Relaxed structures: R-3m Bi2Te3(0001) on Pm-3m SrTiO3(110)

5 cells of Bi2Te3(0001) on 4 of SrTiO3(110), with [10-10] along [001]; the film is strained by +2.6% and +0.5% in the plane and −1.7% along its normal. The learned potential PET-MAD placed the film on the substrate, for up to three pairs of terminations. DFT then relaxed up to 6 Å on each side of the interface, with the rest of the substrate held and the rest of the film rigid, and the same atoms of each slab alone.

The strained slab of R-3m Bi2Te3(0001) alone (30 Bi and 45 Te atoms), relaxed in r2SCAN+rVV10:
75
Lattice="-7.804 0 0 -3.902 -11.0365 0 0 0 43.2" pbc="T T F"
Te -7.812 -9.335 7.56
Te -3.91 -7.128 7.56
Te -7.812 -4.921 7.56
Te -3.91 -2.714 7.56
Te -7.812 -0.506 7.56
Bi -10.402 -9.333 9.231
Bi -6.5 -7.126 9.231
Bi -2.598 -4.919 9.231
Bi -6.5 -2.712 9.231
Bi -2.598 -0.504 9.231
Te -5.178 -9.335 11.247
Te -9.08 -7.128 11.247
Te -5.178 -4.921 11.247
Te -1.276 -2.713 11.246
Te -5.178 -0.506 11.247
Bi -7.756 -9.333 13.262
Bi -3.854 -7.126 13.262
Bi -7.756 -4.918 13.262
Bi -3.854 -2.711 13.262
Bi -7.756 -0.504 13.262
Te -10.346 -9.336 14.945
Te -6.444 -7.128 14.945
Te -2.542 -4.921 14.945
Te -6.444 -2.714 14.945
Te -2.542 -0.506 14.945
Te -5.18 -9.334 17.909
Te -9.082 -7.126 17.909
Te -5.18 -4.919 17.909
Te -1.278 -2.712 17.909
Te -5.18 -0.504 17.909
Bi -7.769 -9.331 19.59
Bi -3.867 -7.124 19.59
Bi -7.769 -4.917 19.59
Bi -3.867 -2.709 19.59
Bi -7.769 -0.502 19.59
Te -10.362 -9.334 21.597
Te -6.46 -7.127 21.597
Te -2.558 -4.919 21.597
Te -6.46 -2.712 21.597
Te -2.558 -0.505 21.597
Bi -5.155 -9.333 23.606
Bi -9.057 -7.126 23.606
Bi -5.155 -4.918 23.606
Bi -1.253 -2.711 23.606
Bi -5.155 -0.504 23.606
Te -7.745 -9.336 25.289
Te -3.843 -7.128 25.289
Te -7.745 -4.921 25.289
Te -3.843 -2.714 25.289
Te -7.745 -0.506 25.289
Te -10.383 -9.334 28.253
Te -6.481 -7.126 28.253
Te -2.579 -4.919 28.253
Te -6.481 -2.712 28.253
Te -2.579 -0.504 28.253
Bi -5.168 -9.331 29.933
Bi -9.07 -7.124 29.933
Bi -5.168 -4.917 29.933
Bi -1.266 -2.709 29.933
Bi -5.168 -0.502 29.933
Te -7.739 -9.332 31.937
Te -3.837 -7.125 31.937
Te -7.739 -4.918 31.937
Te -3.837 -2.71 31.937
Te -7.739 -0.503 31.937
Bi -10.319 -9.33 33.976
Bi -6.417 -7.123 33.976
Bi -2.515 -4.916 33.976
Bi -6.417 -2.709 33.976
Bi -2.515 -0.501 33.976
Te -5.099 -9.333 35.649
Te -9.001 -7.126 35.649
Te -5.099 -4.919 35.649
Te -1.197 -2.711 35.649
Te -5.099 -0.504 35.649
